Relaxed surfaces of Hf26N35 (C2/m)

Miller indices refer to the conventional cell with roughly a = 10.6 Å, b = 3.2 Å, c = 47.3 Å, beta = 90.2°. A slab's termination, or an adsorbate's site, needn't be the most stable one. Unless it was free, the lattice is the bulk crystal's, which may come from another functional.

A (001) slab (Hf26N35), relaxed in r2SCAN with the first 48 atoms held:
61
Lattice="3.2027 0 0 -1.6013 5.2964 0 0 0 60.6235" pbc="T T F"
Hf 0 2.809 11.827
N 1.601 1.413 12.758
Hf 1.601 5.276 13.314
N 0 3.837 13.943
Hf 1.601 2.453 14.8
N 0 1.1 15.18
N 1.601 2.633 16.913
Hf 0 1.286 17.262
N 0 5.199 18.162
Hf 1.601 3.762 18.751
N 0 2.325 19.354
Hf 1.601 0.943 20.233
N 1.601 4.889 20.599
N 1.601 1.128 22.333
Hf 1.601 5.076 22.69
N 0 3.693 23.582
Hf 1.601 2.257 24.176
N 0 0.82 24.774
Hf 0 4.734 25.659
N 1.601 3.385 26.021
N 0 4.92 27.756
Hf 1.601 3.572 28.115
N 0 2.189 29.004
Hf 1.601 0.752 29.599
N 1.601 4.612 30.196
Hf 0 3.229 31.083
N 1.601 1.881 31.444
N 0 3.416 33.179
Hf 1.601 2.067 33.539
N 0 0.685 34.427
Hf 0 4.544 35.023
N 1.601 3.107 35.619
Hf 0 1.725 36.508
N 1.601 0.376 36.867
N 0 1.912 38.602
Hf 1.601 0.563 38.963
N 1.601 4.477 39.849
Hf 0 3.04 40.447
N 1.601 1.603 41.041
Hf 0 0.22 41.932
N 0 4.168 42.289
N 0 0.407 44.024
Hf 0 4.354 44.389
N 1.601 2.971 45.269
Hf 0 1.534 45.871
N 1.601 0.098 46.461
Hf 1.601 4.011 47.36
N 0 2.663 47.71
N 1.601 2.607 7.525
Hf 0 1.449 8.078
N 0 5.246 8.611
Hf 1.601 3.903 9.251
N 0 2.51 9.792
N 1.601 4.133 11.47
N 1.601 4.189 49.454
Hf 0 2.83 49.796
N 1.601 1.478 50.723
Hf 1.601 5.237 51.383
N 0 3.865 51.895
Hf 1.601 2.32 52.647
N 0 1.176 53.098

A (001) slab (Hf26N35), relaxed in r2SCAN:
61
Lattice="3.2027 0 0 -1.6013 5.2964 0 0 0 60.6033" pbc="T T F"
N 0 3.473 7.542
Hf 1.601 2.329 7.993
N 0 0.784 8.743
Hf 0 4.709 9.257
N 1.601 3.171 9.915
Hf 0 1.821 10.845
N 1.601 0.46 11.185
N 0 1.995 12.926
Hf 1.601 0.634 13.28
N 1.601 4.556 14.169
Hf 0 3.116 14.774
N 1.601 1.682 15.364
Hf 0 0.298 16.255
N 0 4.247 16.611
N 0 0.485 18.345
Hf 0 4.432 18.714
N 1.601 3.048 19.589
Hf 0 1.612 20.194
N 1.601 0.174 20.781
Hf 1.601 4.087 21.684
N 0 2.739 22.03
N 1.601 4.272 23.764
Hf 0 2.919 24.145
N 1.601 1.535 24.999
Hf 0 0.097 25.63
N 0 3.958 26.185
Hf 1.601 2.563 27.117
N 0 1.231 27.444
N 1.601 2.787 29.159
Hf 0 1.428 29.648
N 1.601 0.039 30.302
Hf 1.601 3.946 30.955
N 0 2.587 31.445
N 1.601 4.143 33.159
Hf 0 2.811 33.486
N 1.601 1.416 34.419
Hf 1.601 5.277 34.973
N 0 3.839 35.604
Hf 1.601 2.456 36.458
N 0 1.102 36.839
N 1.601 2.635 38.573
Hf 0 1.287 38.919
N 0 5.2 39.822
Hf 1.601 3.762 40.409
N 0 2.326 41.014
Hf 1.601 0.942 41.89
N 1.601 4.889 42.258
N 1.601 1.127 43.992
Hf 1.601 5.076 44.348
N 0 3.692 45.24
Hf 1.601 2.258 45.829
N 0 0.818 46.434
Hf 0 4.74 47.323
N 1.601 3.379 47.677
N 0 4.914 49.418
Hf 1.601 3.553 49.758
N 0 2.203 50.688
Hf 1.601 0.666 51.346
N 1.601 4.59 51.86
Hf 0 3.045 52.61
N 1.601 1.902 53.062
